Relaxed crystal structures

Sc2MoC3 (P-3m1), relaxed in r2SCAN:
{"group": "P-3m1", "cell": {"a": 3.174, "c": 7.954}, "sites": [["Mo", "1a", 0, 0, 0], ["Sc", "2d", "1/3", "2/3", 0.667], ["C", "2d", "1/3", "2/3", 0.1502], ["C", "1b", 0, 0, 0.5]]}

LuSc2TcC4 (Immm), relaxed in r2SCAN:
{"group": "Immm", "cell": {"a": 3.403, "b": 4.51, "c": 12.592}, "sites": [["Lu", "2a", 0, 0, 0], ["Tc", "2c", 0.5, 0.5, 0], ["Sc", "4j", 0.5, 0, 0.3092], ["C", "8l", 0, 0.3411, 0.3684]]}

Lu2ScTcC4 (Immm), relaxed in r2SCAN:
{"group": "Immm", "cell": {"a": 3.415, "b": 4.553, "c": 12.864}, "sites": [["Sc", "2a", 0, 0, 0], ["Tc", "2c", 0.5, 0.5, 0], ["Lu", "4j", 0.5, 0, 0.313], ["C", "8l", 0, 0.3442, 0.3745]]}

Sc5MoTcC7 (Amm2), relaxed in r2SCAN:
{"group": "Amm2", "cell": {"a": 3.197, "b": 8.173, "c": 13.38}, "sites": [["Sc", "2a", 0, 0, 0.5], ["Sc", "4e", 0.5, 0.2122, 0.1324], ["Sc", "4e", 0.5, 0.21, 0.8637], ["Mo", "2a", 0, 0, 0.2719], ["Tc", "2a", 0, 0, 0.7241], ["C", "2a", 0, 0, -0.005], ["C", "2a", 0, 0, 0.0945], ["C", "2a", 0, 0, 0.8951], ["C", "4d", 0, 0.2491, 0.2478], ["C", "2b", 0.5, 0, 0.3763], ["C", "2b", 0.5, 0, 0.6199]]}

Sc5MoTcC7 (Amm2), relaxed in r2SCAN:
{"group": "Amm2", "cell": {"a": 3.23, "b": 7.812, "c": 13.732}, "sites": [["Sc", "2a", 0, 0, 0.5], ["Sc", "4e", 0.5, 0.2129, 0.1266], ["Sc", "4e", 0.5, 0.2092, 0.8702], ["Mo", "2a", 0, 0, 0.285], ["Tc", "2a", 0, 0, 0.7115], ["C", "2a", 0, 0, -0.0016], ["C", "4d", 0, 0.172, -0.002], ["C", "4d", 0, 0.2504, 0.2477], ["C", "2b", 0.5, 0, 0.3815], ["C", "2b", 0.5, 0, 0.6175]]}

Sc5MoTcC7 (Amm2), relaxed in PBEsol:
{"group": "Amm2", "cell": {"a": 3.195, "b": 7.768, "c": 13.614}, "sites": [["Sc", "2a", 0, 0, 0.5], ["Sc", "4e", 0.5, 0.2127, 0.1261], ["Sc", "4e", 0.5, 0.2093, 0.8712], ["Mo", "2a", 0, 0, 0.2851], ["Tc", "2a", 0, 0, 0.7116], ["C", "2a", 0, 0, -0.0013], ["C", "4d", 0, 0.1742, -0.0017], ["C", "4d", 0, 0.251, 0.248], ["C", "2b", 0.5, 0, 0.3817], ["C", "2b", 0.5, 0, 0.6175]]}

ScNbC2 (R-3m), relaxed in PBEsol:
{"group": "R-3m", "cell": {"a": 3.175, "c": 15.77}, "sites": [["Sc", "3a", 0, 0, 0], ["Nb", "3b", 0, 0, 0.5], ["C", "6c", 0, 0, 0.2456]]}

ScMoBC (Cmcm), relaxed in PBEsol:
{"group": "Cmcm", "cell": {"a": 3.235, "b": 17.582, "c": 3.156}, "sites": [["Mo", "4c", 0, 0.0701, 0.25], ["Sc", "4c", 0, 0.3129, 0.25], ["B", "4c", 0, 0.4682, 0.25], ["C", "4c", 0, 0.182, 0.25]]}

Ti2NbAlC2 (P63/mmc), relaxed in PBEsol:
{"group": "P6_3/mmc", "cell": {"a": 3.09, "c": 18.546}, "sites": [["Nb", "2a", 0, 0, 0], ["Ti", "4f", "1/3", "2/3", 0.1294], ["Al", "2b", 0, 0, 0.25], ["C", "4f", "1/3", "2/3", 0.5725]]}

Sc2MoC3 (C2/m), relaxed in r2SCAN:
{"group": "C2/m", "cell": {"a": 5.5, "b": 9.53, "c": 5.564, "beta": 109.28}, "sites": [["Mo", "4g", 0, 0.1677, 0], ["Sc", "2b", 0, 0.5, 0], ["Sc", "2c", 0, 0, 0.5], ["Sc", "4h", 0, 0.6654, 0.5], ["C", "4i", 0.2338, 0, 0.2347], ["C", "8j", 0.2504, 0.3277, 0.2335]]}

Ti4SiC3 (P63/mmc), relaxed in PBEsol:
{"group": "P6_3/mmc", "cell": {"a": 3.047, "c": 22.479}, "sites": [["Ti", "4f", "1/3", "2/3", 0.0533], ["Ti", "4e", 0, 0, 0.1599], ["Si", "2c", "1/3", "2/3", 0.25], ["C", "2a", 0, 0, 0], ["C", "4f", "1/3", "2/3", 0.6115]]}

Ti4SiC3 (R-3m), relaxed in r2SCAN:
{"group": "R-3m", "cell": {"a": 3.075, "c": 34.073}, "sites": [["Ti", "6c", 0, 0, 0.3687], ["Ti", "6c", 0, 0, 0.1061], ["Si", "3b", 0, 0, 0.5], ["C", "3a", 0, 0, 0], ["C", "6c", 0, 0, 0.2588]]}
